Relaxed structures from a DFT study of one Ag atom on free-standing monolayer 1T-HfS2 with one S vacancy in the upper face

They can include metastable forms and reference structures, such as a clean host or a free molecule. Learned potentials proposed many of the starting structures, and made any amorphous part.

A slab (AgHf16S31, net moment 1 μB), relaxed in r2SCAN+rVV10:
48
Lattice="14.5334 0 0 -7.2667 12.5863 0 0 0 17" pbc="T T F"
S -0.002 2.111 6.915
S 3.722 2.151 6.932
S 10.807 2.151 6.932
S 7.264 8.287 6.932
S -5.442 11.533 6.915
S 5.437 11.533 6.915
S -1.842 5.244 7.008
S 1.838 5.244 7.008
S -3.648 8.372 7.008
S -0.002 8.392 6.984
S 3.644 8.372 7.008
S -1.808 11.56 7.008
S 1.804 11.56 7.008
S 7.265 2.114 7.064
S 5.46 5.238 7.064
S 9.068 5.238 7.063
Hf 1.914 1.108 8.206
Hf 12.614 1.108 8.206
Hf 7.264 10.374 8.206
Hf -0.002 4.205 8.4
Hf -1.812 7.347 8.438
Hf 1.807 7.347 8.438
Hf -3.628 10.486 8.4
Hf -0.002 10.482 8.438
Hf 3.624 10.486 8.4
Hf 5.471 1.043 8.485
Hf 9.058 1.044 8.485
Hf 3.637 4.22 8.485
Hf 7.265 4.197 8.547
Hf 10.892 4.22 8.484
Hf 5.431 7.327 8.485
Hf 9.098 7.327 8.484
S 3.539 0.016 9.82
S 10.99 0.016 9.82
S 1.781 3.061 9.82
S 12.747 3.061 9.82
S 5.507 9.513 9.82
S 9.023 9.513 9.82
S 5.429 3.136 9.931
S 9.101 3.137 9.931
S -3.618 6.304 9.932
S -0.002 6.271 9.866
S 3.614 6.304 9.933
S 7.265 6.317 9.931
S -1.839 9.453 9.865
S 1.835 9.453 9.866
S -0.002 12.567 9.933
Ag -0.002 0.001 10.085

A slab (AgHf16S31, net moment 1 μB), relaxed in r2SCAN+rVV10:
48
Lattice="14.5334 0 0 -7.2667 12.5863 0 0 0 17" pbc="T T F"
Ag 7.271 10.52 6.265
S 3.782 2.182 7.608
S 10.748 2.183 7.601
S -1.834 5.255 7.729
S 1.833 5.256 7.735
S 7.264 8.265 7.676
S 0 8.392 7.746
S -0.001 2.017 7.76
S 7.265 2.115 7.797
S 5.475 5.251 7.781
S 9.055 5.25 7.788
S -3.655 8.391 7.789
S 3.65 8.389 7.789
S -1.822 11.539 7.785
S 1.821 11.536 7.778
S -5.526 11.546 7.858
S 5.522 11.543 7.858
Hf 12.452 1.245 8.929
Hf 2.075 1.252 8.939
Hf 0.001 4.218 9.154
Hf 3.67 4.274 9.226
Hf 10.864 4.271 9.226
Hf -1.803 7.329 9.182
Hf 1.803 7.33 9.187
Hf 7.259 10.138 9.172
Hf -3.577 10.455 9.247
Hf 0.001 10.486 9.193
Hf 3.58 10.455 9.248
Hf 5.515 1.056 9.252
Hf 9.014 1.053 9.253
Hf 7.262 4.202 9.281
Hf 5.38 7.264 9.285
Hf 9.146 7.265 9.282
S 3.535 0.049 10.558
S 10.992 0.053 10.557
S 1.802 3.084 10.567
S 12.723 3.082 10.555
S -0.004 6.266 10.624
S 5.432 3.151 10.681
S 9.097 3.152 10.683
S -3.601 6.296 10.733
S 3.589 6.299 10.735
S 7.265 6.305 10.688
S -1.81 9.433 10.672
S 1.805 9.434 10.668
S -5.463 9.459 10.672
S 5.457 9.463 10.685
S -0.003 12.583 10.72

A slab (AgHf16S31, net moment 1 μB), relaxed in r2SCAN+rVV10:
48
Lattice="14.5334 0 0 -7.2667 12.5863 0 0 0 17" pbc="T T F"
Ag 3.605 10.474 6.316
S 3.787 2.187 7.586
S 10.75 2.172 7.553
S 7.256 8.226 7.56
S -0.005 2.019 7.75
S 7.267 2.118 7.747
S -1.819 5.249 7.694
S 5.47 5.237 7.736
S 9.06 5.233 7.731
S 1.831 5.252 7.732
S -3.636 8.387 7.705
S 0.019 8.403 7.711
S 3.639 8.351 7.724
S -1.805 11.549 7.738
S 1.781 11.563 7.72
S 5.511 11.573 7.741
S -5.525 11.575 7.755
Hf 2.087 1.214 8.902
Hf 12.441 1.228 8.892
Hf 7.276 10.161 8.904
Hf -0.007 4.205 9.141
Hf -1.822 7.339 9.132
Hf -3.627 10.479 9.143
Hf 5.531 1.044 9.214
Hf 9.013 1.084 9.219
Hf 7.267 4.199 9.232
Hf 3.67 4.275 9.208
Hf 10.869 4.269 9.174
Hf 1.782 7.322 9.173
Hf 5.441 7.263 9.22
Hf 9.127 7.279 9.179
Hf -0.036 10.469 9.178
Hf 3.624 10.482 9.285
S 3.557 0.042 10.528
S 1.812 3.067 10.535
S 12.703 3.083 10.518
S 9.021 9.465 10.521
S 10.983 0.061 10.553
S 5.441 3.148 10.635
S 9.095 3.163 10.647
S -0.019 6.269 10.603
S 7.283 6.3 10.643
S -1.851 9.442 10.614
S 1.814 9.44 10.625
S 5.538 9.489 10.569
S -3.629 6.299 10.661
S 3.617 6.319 10.682
S 0.012 12.575 10.684

A slab (AgHf16S31, net moment 1 μB), relaxed in r2SCAN+rVV10:
48
Lattice="14.5334 0 0 -7.2667 12.5863 0 0 0 17" pbc="T T F"
Ag 7.264 12.584 6.258
S 3.785 2.183 7.633
S 10.748 2.184 7.628
S 7.268 8.217 7.635
S -0.001 2.054 7.792
S 7.266 2.122 7.815
S -1.828 5.248 7.766
S 1.83 5.25 7.776
S 5.473 5.231 7.799
S 9.061 5.232 7.813
S -3.639 8.376 7.785
S 0.003 8.388 7.762
S 3.636 8.376 7.78
S -1.808 11.549 7.782
S 1.808 11.545 7.768
S -5.492 11.562 7.792
S 5.486 11.56 7.792
Hf 2.106 1.231 8.975
Hf 12.422 1.222 8.967
Hf 7.256 10.147 8.977
Hf 0 4.269 9.221
Hf -1.814 7.339 9.197
Hf 1.815 7.342 9.199
Hf -3.563 10.448 9.221
Hf 0.003 10.488 9.197
Hf 3.568 10.45 9.221
Hf 9.003 1.046 9.269
Hf 5.527 1.052 9.27
Hf 7.265 4.195 9.313
Hf 3.673 4.271 9.264
Hf 10.862 4.268 9.267
Hf 5.404 7.268 9.265
Hf 9.119 7.272 9.27
S 3.552 0.026 10.574
S 10.974 0.03 10.576
S 1.794 3.069 10.592
S 12.728 3.069 10.579
S 5.505 9.499 10.592
S 9.021 9.498 10.577
S 5.432 3.143 10.707
S 9.093 3.141 10.714
S -3.623 6.307 10.742
S -0.003 6.293 10.665
S 3.607 6.309 10.741
S 7.262 6.311 10.705
S -1.825 9.445 10.679
S 1.816 9.444 10.668
S -0.006 12.573 10.742

A slab (Hf16S31), relaxed in r2SCAN+rVV10:
47
Lattice="14.5334 0 0 -7.2667 12.5863 0 0 0 17" pbc="T T F"
S 3.786 2.188 6.936
S 10.744 2.189 6.94
S 7.266 8.213 6.938
S -0.004 2.029 7.122
S 7.264 2.122 7.13
S 1.824 5.25 7.106
S 5.468 5.234 7.127
S 9.061 5.234 7.132
S -1.83 5.251 7.111
S -3.637 8.381 7.111
S -0.003 8.392 7.087
S 3.631 8.381 7.106
S -1.811 11.545 7.11
S 1.804 11.545 7.107
S -5.513 11.573 7.122
S 5.508 11.574 7.122
Hf 2.087 1.207 8.248
Hf 12.442 1.208 8.252
Hf 7.266 10.175 8.25
Hf 0.001 4.204 8.526
Hf -1.815 7.345 8.535
Hf 1.812 7.346 8.53
Hf -3.628 10.485 8.527
Hf -0.001 10.486 8.533
Hf 3.627 10.488 8.524
Hf 5.518 1.045 8.578
Hf 9.007 1.046 8.577
Hf 7.266 4.197 8.62
Hf 3.666 4.262 8.575
Hf 10.868 4.261 8.581
Hf 5.407 7.284 8.574
Hf 9.12 7.282 8.581
S 3.554 0.045 9.895
S 10.974 0.044 9.895
S 1.815 3.059 9.893
S 12.716 3.06 9.896
S 5.523 9.485 9.893
S 9.004 9.486 9.896
S 5.438 3.144 10.013
S 9.088 3.142 10.015
S -0.001 6.272 9.975
S 7.263 6.304 10.014
S -1.838 9.452 9.977
S 1.835 9.452 9.973
S -3.626 6.3 10.064
S 3.621 6.3 10.059
S -0.003 12.576 10.061
